Relaxed surfaces of TiSc2Mn3Si3 (Amm2)

Miller indices refer to the conventional cell with roughly a = 3.8 Å, b = 11.3 Å, c = 6.5 Å. A slab's termination, or an adsorbate's site, needn't be the most stable one. Unless it was free, the lattice is the bulk crystal's, which may come from another functional.

A (010) slab (12 Mn, 8 Sc, 12 Si and 4 Ti atoms), relaxed in r2SCAN:
36
Lattice="3.8129 0 0 0 13.0669 0 0 0 25.3632" pbc="T T F"
Sc 1.906 1.753 7.576
Sc 1.906 8.286 7.576
Si 0 6.519 8.036
Si 0 13.052 8.036
Mn 0 4.11 8.488
Mn 0 10.644 8.488
Mn 0 1.711 9.847
Si 1.906 3.346 9.837
Ti 1.906 5.998 9.831
Mn 0 8.244 9.847
Si 1.906 9.879 9.837
Ti 1.906 12.531 9.831
Mn 0 4.071 11.241
Mn 0 10.604 11.241
Si 0 6.522 11.645
Si 0 13.056 11.645
Sc 1.906 1.891 12.231
Sc 1.906 8.425 12.231
Sc 1.906 5.191 13.131
Sc 1.906 11.725 13.131
Si 0 3.276 13.694
Si 0 9.809 13.694
Mn 0 0.823 14.151
Mn 0 7.356 14.151
Si 1.906 0.095 15.54
Ti 1.906 2.752 15.504
Mn 0 4.984 15.517
Si 1.906 6.629 15.54
Ti 1.906 9.286 15.504
Mn 0 11.518 15.517
Mn 0 0.841 16.908
Mn 0 7.374 16.908
Si 0 3.254 17.309
Si 0 9.788 17.309
Sc 1.906 5.027 17.792
Sc 1.906 11.56 17.792

A (131) slab (30 Mn, 20 Sc, 30 Si and 10 Ti atoms), relaxed in r2SCAN with the first 30 atoms held:
90
Lattice="10.0509 0 0 -0.0226 11.3283 0 0 0 26.1846" pbc="T T F"
Si 2.034 5.595 11.217
Si 7.049 11.259 11.217
Mn 9.63 5.598 11.283
Mn 4.593 11.262 11.283
Si 0.56 1.927 12.418
Si 5.574 7.591 12.418
Si 5.668 3.721 12.518
Si 0.631 9.386 12.518
Sc 3.287 2.362 12.668
Ti 8.305 3.29 12.661
Sc 8.301 8.026 12.668
Ti 3.268 8.954 12.661
Mn 6.161 1.344 13.087
Mn 1.12 4.244 13.075
Mn 1.124 7.009 13.087
Mn 6.134 9.909 13.075
Sc 3.848 5.643 13.33
Sc 8.863 11.308 13.33
Si 9.192 5.589 13.701
Si 4.156 11.254 13.701
Mn 6.737 5.592 13.767
Mn 1.7 11.256 13.767
Si 7.718 1.921 14.901
Si 2.681 7.585 14.901
Si 2.775 3.716 15.002
Si 7.789 9.38 15.002
Ti 5.412 3.284 15.145
Ti 0.375 8.948 15.145
Sc 0.394 2.356 15.152
Sc 5.408 8.02 15.152
Si 6.328 1.993 7.488
Si 1.291 7.658 7.488
Si 1.411 3.707 7.562
Si 6.425 9.371 7.562
Sc 9.055 2.395 7.686
Sc 4.018 8.059 7.686
Ti 4.014 3.261 7.977
Ti 9.028 8.925 7.977
Mn 1.869 1.375 8.156
Mn 6.868 4.296 8.177
Mn 6.883 7.039 8.156
Mn 1.831 9.961 8.177
Sc 9.625 5.635 8.282
Sc 4.589 11.299 8.282
Si 4.879 5.648 8.63
Si 9.893 11.312 8.63
Mn 2.421 5.654 8.697
Mn 7.435 11.318 8.697
Si 3.471 1.863 10.023
Si 8.577 3.748 10.017
Si 8.485 7.527 10.023
Si 3.54 9.412 10.017
Sc 6.195 2.344 10.217
Ti 1.156 3.299 10.225
Sc 1.159 8.008 10.217
Ti 6.17 8.963 10.225
Mn 9.051 1.355 10.583
Mn 4.009 4.248 10.566
Mn 4.015 7.019 10.583
Mn 9.023 9.912 10.566
Sc 6.697 5.624 10.836
Sc 1.66 11.288 10.836
Mn 3.287 1.356 15.607
Mn 8.282 4.239 15.565
Mn 8.301 7.02 15.607
Mn 3.246 9.903 15.565
Sc 0.939 5.643 15.808
Sc 5.953 11.308 15.808
Mn 3.831 5.589 16.219
Si 6.303 5.563 16.17
Si 1.267 11.227 16.17
Mn 8.845 11.253 16.219
Si 4.832 1.926 17.517
Ti 2.602 3.368 17.524
Si 9.846 7.59 17.517
Ti 7.616 9.032 17.524
Sc 7.582 2.347 17.635
Si 9.942 3.715 17.603
Sc 2.545 8.011 17.635
Si 4.905 9.379 17.603
Mn 0.409 1.3 18.076
Mn 5.349 4.269 18.065
Mn 5.423 6.964 18.076
Mn 0.312 9.933 18.065
Sc 3.079 0.026 18.26
Sc 8.093 5.69 18.26
Mn 1.016 5.636 18.7
Si 3.407 5.654 18.71
Mn 6.03 11.3 18.7
Si 8.421 11.318 18.71

A (031) slab (12 Mn, 8 Sc, 12 Si and 4 Ti atoms, net moment 1.5 μB), relaxed in r2SCAN with the first 13 atoms held:
36
Lattice="3.8129 0 0 0 11.3283 0 0 0 27.0976" pbc="T T F"
Sc 1.906 0.038 11.784
Si 0 9.422 12.219
Si 1.906 5.757 12.273
Si 0 1.964 12.351
Mn 0 4.342 13.1
Mn 0 7.106 13.085
Mn 0 0.096 13.997
Ti 1.906 2.401 14.177
Sc 1.906 8.993 14.186
Sc 1.906 5.713 15.058
Si 1.906 0.103 15.546
Si 0 3.768 15.492
Si 0 7.638 15.624
Mn 0 0.18 7.42
Sc 1.906 9.013 7.738
Ti 1.906 2.33 7.998
Sc 1.906 5.744 8.589
Si 0 3.833 8.923
Si 1.906 0.024 9.058
Si 0 7.634 9.057
Mn 0 1.457 9.797
Mn 0 9.99 9.816
Mn 0 5.758 10.711
Sc 1.906 3.333 10.932
Ti 1.906 8.078 10.904
Mn 0 1.426 16.346
Mn 0 10.025 16.319
Mn 0 5.742 17.253
Ti 1.906 8.072 17.449
Sc 1.906 3.32 17.465
Sc 1.906 0.015 18.424
Si 0 9.425 18.673
Si 0 1.927 18.821
Si 1.906 5.762 18.9
Mn 0 4.295 19.563
Mn 0 7.179 19.581

A (102) slab (30 Mn, 20 Sc, 30 Si and 10 Ti atoms), relaxed in r2SCAN with the first 30 atoms held:
90
Lattice="7.5766 0 0 -1.85 15.046 0 0 0 26.1156" pbc="T T F"
Sc 6.164 3.362 11.021
Sc 2.575 6.53 11.014
Sc 5.239 10.885 11.021
Sc 1.65 14.053 11.014
Si 5.699 0.639 11.212
Si -0.083 5.769 11.223
Si 4.774 8.162 11.212
Si -1.008 13.292 11.223
Si 1.838 2.076 12.412
Mn 3.509 3.955 12.416
Si 0.913 9.599 12.412
Mn 2.584 11.478 12.416
Ti 5.394 6.148 12.861
Ti 4.469 13.671 12.861
Mn 7.117 1.507 13.067
Mn 0.66 7.23 13.075
Mn 6.192 9.03 13.067
Mn -0.265 14.753 13.075
Sc 4.245 1.193 13.502
Sc 0.656 4.361 13.495
Sc 3.32 8.716 13.502
Sc -0.269 11.884 13.495
Si 5.574 3.601 13.704
Si 2.855 5.994 13.693
Si 4.649 11.124 13.704
Si 1.93 13.517 13.693
Mn 1.59 1.786 14.897
Si 6.571 7.43 14.892
Mn 0.665 9.309 14.897
Si 5.646 14.953 14.892
Si 5.648 6.362 7.364
Si 4.723 13.885 7.364
Mn 0.594 0.649 7.603
Mn -0.331 8.172 7.603
Mn 5.372 4.01 8.113
Mn 3.326 5.815 8.094
Mn 4.447 11.533 8.113
Mn 2.401 13.338 8.094
Ti 2.555 2.907 8.241
Ti 1.63 10.43 8.241
Sc 5.396 1.08 8.493
Sc 0.42 5.473 8.505
Sc 4.471 8.603 8.493
Sc -0.505 12.996 8.505
Si 2.794 0.321 8.654
Si -0.032 2.782 8.653
Si 1.869 7.844 8.654
Si -0.957 10.305 8.653
Mn 5.458 6.164 9.921
Mn 4.533 13.687 9.921
Si 3.792 4.296 10.023
Si 2.867 11.819 10.023
Ti 0.674 0.781 10.398
Ti -0.251 8.304 10.398
Mn 3.493 1.871 10.55
Mn 2.568 9.394 10.55
Mn 1.453 3.677 10.558
Mn 0.528 11.2 10.558
Ti 3.487 3.988 15.379
Ti 2.562 11.511 15.379
Mn 6.308 5.065 15.583
Mn 4.266 6.852 15.575
Mn 5.383 12.588 15.583
Mn 3.341 14.375 15.575
Sc 6.337 2.196 15.958
Sc 1.402 6.563 15.968
Sc 5.412 9.719 15.958
Sc 0.477 14.087 15.968
Si 3.681 1.417 16.161
Si 0.934 3.835 16.164
Si 2.756 8.94 16.161
Si 0.009 11.358 16.164
Mn 6.35 7.175 17.44
Mn 5.425 14.698 17.44
Si 4.692 5.307 17.485
Si 3.767 12.83 17.485
Ti 1.618 1.826 17.73
Ti 0.693 9.349 17.73
Mn 4.429 2.928 18.007
Mn 2.366 4.75 18.005
Mn 3.504 10.451 18.007
Mn 1.441 12.273 18.005
Sc 4.386 0.082 18.465
Sc -0.466 4.372 18.463
Sc 3.461 7.605 18.465
Sc -1.391 11.895 18.463
Si 6.622 1.718 18.672
Si 0.888 6.75 18.668
Si 5.697 9.241 18.672
Si -0.037 14.273 18.668

A (001) slab (24 Mn, 16 Sc, 24 Si and 8 Ti atoms), relaxed in r2SCAN with the first 26 atoms held:
72
Lattice="3.8129 0 0 0 22.7044 0 0 0 27.1102" pbc="T T F"
Si 1.906 5.675 11.487
Si 0 9.518 11.541
Si 1.906 17.027 11.487
Si 0 20.87 11.541
Si 0 1.789 11.556
Si 0 13.141 11.556
Ti 1.906 11.317 12.079
Ti 1.906 22.669 12.079
Sc 1.906 3.275 12.914
Sc 1.906 8.062 12.923
Sc 1.906 14.627 12.914
Sc 1.906 19.414 12.923
Mn 0 5.681 13.127
Mn 0 17.033 13.127
Mn 0 1.377 13.995
Mn 0 10.005 13.983
Mn 0 12.729 13.995
Mn 0 21.357 13.983
Si 0 3.84 14.808
Si 0 7.463 14.823
Si 1.906 11.349 14.754
Si 0 15.192 14.808
Si 0 18.815 14.823
Si 1.906 22.701 14.754
Ti 1.906 5.639 15.346
Ti 1.906 16.991 15.346
Mn 0 1.514 7.495
Mn 0 9.847 7.464
Mn 0 12.867 7.495
Mn 0 21.199 7.464
Si 1.906 11.35 8.102
Si 1.906 22.702 8.102
Si 0 3.919 8.314
Si 0 7.445 8.339
Si 0 15.272 8.314
Si 0 18.797 8.339
Ti 1.906 5.667 8.851
Ti 1.906 17.019 8.851
Sc 1.906 2.417 9.616
Sc 1.906 8.944 9.602
Sc 1.906 13.769 9.616
Sc 1.906 20.296 9.602
Mn 0 0.004 9.837
Mn 0 11.357 9.837
Mn 0 4.316 10.756
Mn 0 7.067 10.76
Mn 0 15.668 10.756
Mn 0 18.419 10.76
Sc 1.906 2.414 16.175
Sc 1.906 8.923 16.172
Sc 1.906 13.766 16.175
Sc 1.906 20.275 16.172
Mn 0 0.007 16.355
Mn 0 11.359 16.355
Mn 0 4.323 17.263
Mn 0 7.058 17.282
Mn 0 15.675 17.263
Mn 0 18.41 17.282
Si 1.906 5.681 17.997
Si 1.906 17.033 17.997
Si 0 1.836 18.094
Si 0 9.509 18.077
Ti 1.906 11.348 18.109
Si 0 13.189 18.094
Si 0 20.861 18.077
Ti 1.906 22.7 18.109
Sc 1.906 3.276 19.386
Sc 1.906 8.093 19.379
Sc 1.906 14.628 19.386
Sc 1.906 19.445 19.379
Mn 0 5.674 19.682
Mn 0 17.026 19.682

A (100) slab (18 Mn, 12 Sc, 18 Si and 6 Ti atoms), relaxed in r2SCAN with the first 18 atoms held:
54
Lattice="6.5472 0 0 -0.0347 11.3283 0 0 0 24.4323" pbc="T T F"
Mn 0.805 1.375 11.263
Si 3.195 1.956 11.263
Si 0.048 3.75 11.263
Mn 4.054 4.275 11.263
Mn 1.688 5.624 11.263
Mn 4.061 7.039 11.263
Si 6.451 7.62 11.263
Si 3.304 9.414 11.263
Mn 0.763 9.939 11.263
Mn 4.945 11.288 11.263
Sc 2.766 0.01 13.169
Sc 5.16 2.391 13.169
Ti 1.875 3.319 13.169
Si 3.238 5.621 13.169
Sc 6.022 5.674 13.169
Sc 1.869 8.055 13.169
Ti 5.131 8.983 13.169
Si 6.494 11.285 13.169
Mn 4.906 0.033 7.429
Mn 4.134 4.26 7.438
Mn 1.615 5.697 7.429
Mn 0.843 9.924 7.438
Mn 0.807 1.373 7.452
Si 3.201 1.96 7.47
Si 0.078 3.741 7.474
Mn 4.063 7.037 7.452
Si 6.458 7.624 7.47
Si 3.334 9.405 7.474
Sc 2.763 0.008 9.344
Sc 5.162 2.376 9.343
Si 3.23 5.592 9.335
Sc 6.019 5.672 9.344
Sc 1.871 8.04 9.343
Si 6.487 11.256 9.335
Ti 1.895 3.329 9.391
Ti 5.152 8.993 9.391
Mn 0.812 1.395 15.084
Si 3.251 1.897 15.075
Si -0.006 3.78 15.068
Mn 4.034 4.267 15.098
Mn 1.686 5.621 15.094
Mn 4.069 7.059 15.084
Si 6.508 7.561 15.075
Si 3.25 9.444 15.068
Mn 0.743 9.931 15.098
Mn 4.942 11.285 15.094
Ti 1.911 3.34 16.683
Ti 5.167 9.004 16.683
Sc 5.199 2.433 16.958
Sc 6.005 5.661 16.955
Sc 1.908 8.098 16.958
Sc 2.714 11.325 16.955
Si 3.226 5.646 17.059
Si 6.482 11.311 17.059

A (140) slab (30 Mn, 20 Sc, 30 Si and 10 Ti atoms, net moment 1.5 μB), relaxed in r2SCAN with the first 28 atoms held:
90
Lattice="10.0509 0 0 4.2423 12.359 0 0 0 26.2831" pbc="T T F"
Si 9.239 3.755 11.156
Sc 1.915 4.253 11.211
Si 11.36 9.934 11.156
Sc 4.036 10.433 11.211
Mn 4.789 3.49 12.003
Mn 6.91 9.67 12.003
Si 9.333 0.252 12.804
Sc 7.513 2.338 12.775
Si 11.454 6.431 12.804
Sc 9.634 8.517 12.775
Mn 4.785 0.955 13.104
Si 2.806 2.438 13.136
Ti 4.04 6.093 13.109
Mn 6.906 7.134 13.104
Si 4.927 8.617 13.136
Ti 6.161 12.273 13.109
Mn 10.401 2.467 13.196
Mn 12.523 8.646 13.196
Si 6.346 4.748 13.433
Si 8.467 10.927 13.433
Sc 9.073 5.246 13.488
Sc 11.194 11.426 13.488
Mn 1.896 4.483 14.28
Mn 4.017 10.663 14.28
Si 6.44 1.245 15.08
Sc 4.62 3.331 15.051
Si 8.561 7.424 15.08
Sc 6.741 9.51 15.051
Mn 10.248 1.687 7.669
Si 7.245 4.465 8.183
Si 9.319 10.62 8.204
Sc 3.247 0.261 8.251
Sc 5.437 6.459 8.287
Si 10.78 6.79 8.508
Mn 4.843 11.352 8.457
Si 8.583 0.217 8.639
Mn 6.143 0.413 8.617
Mn 2.588 5.24 8.595
Mn 8.314 6.631 8.623
Si 2.142 2.789 8.743
Ti 11.872 10.165 8.732
Ti 9.87 4.272 8.766
Sc 4.873 3.323 8.914
Si 4.306 8.939 8.863
Sc 6.987 9.476 8.959
Mn 7.799 2.45 9.501
Mn 9.782 8.693 9.665
Sc 10.416 1.344 10.504
Si 4.315 5.453 10.534
Sc 12.537 7.545 10.46
Si 6.431 11.63 10.534
Si 5.729 1.49 10.811
Ti 6.962 5.097 10.839
Mn 9.836 6.155 10.822
Si 7.827 7.609 10.841
Ti 9.075 11.304 10.846
Mn 3.263 1.488 10.877
Mn 5.364 7.679 10.885
Mn 11.899 12.333 10.885
Ti 9.07 0.915 15.396
Mn 1.877 1.947 15.391
Si 9.964 3.43 15.431
Mn 7.496 3.486 15.449
Ti 11.206 7.099 15.383
Mn 3.991 8.149 15.399
Mn 9.643 9.63 15.39
Si 12.076 9.654 15.448
Si 3.45 5.754 15.728
Si 5.553 11.933 15.724
Sc 4.052 0.073 15.751
Sc 6.186 6.301 15.815
Mn 9.074 5.475 16.601
Mn 11.036 11.691 16.77
Sc 1.718 4.358 17.319
Si 5.607 8.487 17.435
Sc 3.796 10.584 17.365
Ti 6.286 2.053 17.469
Si 3.541 2.299 17.492
Ti 8.317 7.927 17.518
Si 9.025 10.418 17.608
Mn 8.981 2.968 17.672
Si 7.096 4.592 17.728
Mn 11.083 9.066 17.654
Mn 4.687 4.518 17.753
Mn 6.65 10.714 17.853
Sc 1.1 1.026 18.005
Si 10.62 6.707 18.042
Sc 3.22 7.238 17.988
Si 8.461 0.608 18.066
Mn 4.451 0.245 18.586

A (122) slab (30 Mn, 20 Sc, 30 Si and 10 Ti atoms), relaxed in r2SCAN with the first 32 atoms held:
90
Lattice="10.0509 0 0 -4.2875 12.3802 0 0 0 25.5232" pbc="T T F"
Mn -0.252 1.669 11.255
Mn -2.396 7.859 11.255
Sc 2.477 2.848 12.05
Si 4.202 4.998 11.995
Sc 0.333 9.038 12.05
Si 2.058 11.188 11.995
Mn 5.365 2.626 12.429
Si 7.82 2.65 12.368
Mn -0.248 4.196 12.375
Sc 6.929 5.296 12.399
Mn 3.221 8.816 12.429
Si 5.677 8.84 12.368
Mn -2.391 10.386 12.375
Sc 4.785 11.486 12.399
Si 1.403 0.411 12.807
Ti 1.896 6.148 12.766
Si -0.741 6.601 12.807
Ti -0.248 12.338 12.766
Mn 6.906 0.667 13.528
Mn 4.762 6.857 13.528
Sc -0.416 1.846 14.322
Si 1.309 3.996 14.268
Sc -2.56 8.036 14.322
Si -0.835 10.186 14.268
Si 4.927 1.648 14.64
Mn 6.91 3.194 14.647
Si 2.784 7.838 14.64
Mn 4.766 9.384 14.647
Mn 2.472 1.624 14.702
Sc 4.036 4.294 14.672
Mn 0.328 7.814 14.702
Sc 1.892 10.484 14.672
Si 2.006 0.752 7.443
Si -0.138 6.943 7.443
Sc 8.157 4.879 7.556
Sc 6.014 11.069 7.556
Sc 4.753 1.126 7.802
Si 3.512 4.673 7.762
Sc 2.609 7.316 7.802
Si 1.368 10.863 7.762
Mn 1.015 4.726 7.852
Mn -1.129 10.916 7.852
Mn 7.529 0.007 7.996
Mn 5.386 6.197 7.996
Si 7.221 2.416 8.179
Si 5.077 8.606 8.179
Ti -0.252 1.889 8.407
Ti -2.396 8.079 8.407
Mn 2.589 2.664 8.91
Mn 0.445 8.854 8.91
Sc 5.32 3.823 9.689
Sc 3.176 10.013 9.689
Si 7.095 5.938 9.77
Si 4.951 12.129 9.77
Sc 1.909 0.097 10.146
Mn 8.244 3.619 10.14
Si 0.671 3.664 10.104
Mn 2.657 5.232 10.076
Sc -0.235 6.287 10.146
Mn 6.1 9.809 10.14
Si -1.472 9.854 10.104
Mn 0.514 11.422 10.076
Ti 6.924 0.978 10.501
Si 4.281 1.434 10.496
Ti 4.78 7.168 10.501
Si 2.137 7.624 10.496
Si 6.392 5.636 15.007
Si 4.248 11.826 15.007
Ti -1.01 5.118 15.071
Ti -3.153 11.308 15.071
Mn 1.868 5.864 15.873
Mn -0.275 12.054 15.873
Sc 6.718 0.792 16.623
Si 8.475 2.869 16.628
Sc 4.574 6.982 16.623
Si 6.331 9.059 16.628
Mn 9.611 0.62 16.909
Mn 3.987 2.22 16.914
Sc 1.184 3.298 16.946
Mn 7.467 6.81 16.909
Mn 1.843 8.41 16.914
Sc -0.96 9.488 16.946
Si 2.012 0.668 17.012
Si -0.131 6.858 17.012
Ti 6.203 4.159 17.058
Ti 4.06 10.349 17.058
Si 3.579 4.602 17.388
Si 1.435 10.792 17.388
Mn -1.215 4.864 17.932
Mn -3.359 11.054 17.932

A (051) slab (18 Mn, 12 Sc, 18 Si and 6 Ti atoms, net moment 1.5 μB), relaxed in r2SCAN with the first 24 atoms held:
54
Lattice="3.8129 0 0 0 17.2883 0 0 0 28.4271" pbc="T T F"
Mn 0 14.779 11.74
Si 0 17.246 12.08
Sc 1.906 1.932 12.167
Mn 0 7.704 12.165
Mn 0 12.059 12.226
Sc 1.906 5.301 12.397
Si 1.906 13.61 12.757
Si 0 9.873 13.353
Ti 1.906 16.148 13.604
Mn 0 3.662 13.885
Si 0 6.129 14.225
Sc 1.906 8.103 14.312
Mn 0 13.876 14.31
Mn 0 0.942 14.371
Sc 1.906 11.472 14.542
Si 1.906 2.493 14.902
Si 0 16.044 15.498
Ti 1.906 5.031 15.749
Mn 0 9.833 16.03
Si 0 12.3 16.37
Mn 0 2.758 16.455
Mn 0 7.113 16.516
Sc 1.906 14.274 16.457
Sc 1.906 0.355 16.687
Mn 0 2.563 7.511
Si 0 4.976 7.798
Sc 1.906 6.778 7.947
Mn 0 16.99 8.024
Si 1.906 1.278 8.396
Si 0 14.813 9.25
Ti 1.906 3.838 9.312
Mn 0 8.616 9.588
Sc 1.906 12.982 9.949
Mn 0 1.523 10.034
Si 0 11.022 9.998
Mn 0 5.919 10.099
Sc 1.906 16.428 10.262
Si 1.906 7.456 10.615
Si 0 3.701 11.213
Ti 1.906 9.966 11.47
Si 1.906 8.697 17.053
Si 0 4.919 17.663
Ti 1.906 11.22 17.917
Mn 0 15.993 18.205
Sc 1.906 3.144 18.543
Si 0 1.203 18.554
Mn 0 8.945 18.594
Mn 0 13.264 18.648
Sc 1.906 6.536 18.698
Si 1.906 14.681 19.189
Si 0 11.066 19.783
Ti 1.906 17.177 19.779
Mn 0 15.123 20.78
Sc 1.906 12.553 20.869

A (111) slab (24 Mn, 16 Sc, 24 Si and 8 Ti atoms), relaxed in r2SCAN with the first 28 atoms held:
72
Lattice="7.5766 0 0 1.8889 11.8026 0 0 0 27.2896" pbc="T T F"
Si 3.78 1.743 11.432
Si 8.513 7.645 11.432
Sc 1.581 0.179 11.939
Si 7.496 3.551 11.917
Sc 6.314 6.08 11.939
Si 4.652 9.452 11.917
Si 3.656 5.478 12.449
Si 8.388 11.379 12.449
Mn 5.198 3.31 12.75
Mn 2.354 9.211 12.75
Sc 2.326 3.209 13.277
Sc 7.059 9.11 13.277
Mn 7.242 1.681 13.515
Mn 4.398 7.582 13.515
Ti 4.4 0.609 13.775
Ti 1.556 6.51 13.775
Mn 7.248 4.333 14.294
Mn 4.404 10.234 14.294
Si 1.861 0.819 14.595
Si 6.594 6.72 14.595
Si 5.577 2.626 15.079
Sc 4.395 5.156 15.101
Si 2.733 8.527 15.079
Sc 9.127 11.057 15.101
Si 1.737 4.553 15.611
Si 6.469 10.454 15.611
Mn 3.279 2.385 15.913
Mn 8.012 8.287 15.913
Ti 0.524 2.499 7.929
Ti 5.257 8.4 7.929
Mn 6.304 0.346 8.138
Mn 3.46 6.247 8.138
Si 5.635 2.703 8.259
Si 2.791 8.605 8.259
Si 1.848 4.514 8.7
Si 6.581 10.416 8.7
Sc 3.523 1.114 8.799
Sc 8.256 7.015 8.799
Si 0.929 0.403 9.275
Si 5.661 6.305 9.275
Mn 7.081 4.25 9.559
Mn 4.237 10.151 9.559
Sc 4.196 4.092 10.103
Sc 8.929 9.994 10.103
Mn 1.566 2.59 10.342
Mn 6.298 8.491 10.342
Ti 6.347 1.526 10.654
Ti 3.503 7.427 10.654
Mn 1.589 5.258 11.11
Mn 6.322 11.159 11.11
Sc 0.397 2.295 16.409
Sc 5.13 8.197 16.409
Mn 5.31 0.764 16.688
Mn 2.466 6.665 16.688
Ti 7.263 5.629 16.948
Ti 4.419 11.531 16.948
Mn 5.38 3.428 17.447
Mn 2.536 9.329 17.447
Si 4.701 5.788 17.813
Si 9.434 11.689 17.813
Si 3.715 1.803 18.307
Sc 2.508 4.255 18.257
Si 8.447 7.704 18.307
Sc 7.241 10.156 18.257
Si 7.429 3.585 18.838
Si 4.585 9.486 18.838
Mn 1.394 1.562 18.951
Mn 6.127 7.463 18.951
Sc 6.063 1.345 19.529
Sc 3.219 7.246 19.529
Mn 8.278 5.752 19.721
Mn 5.435 11.653 19.721
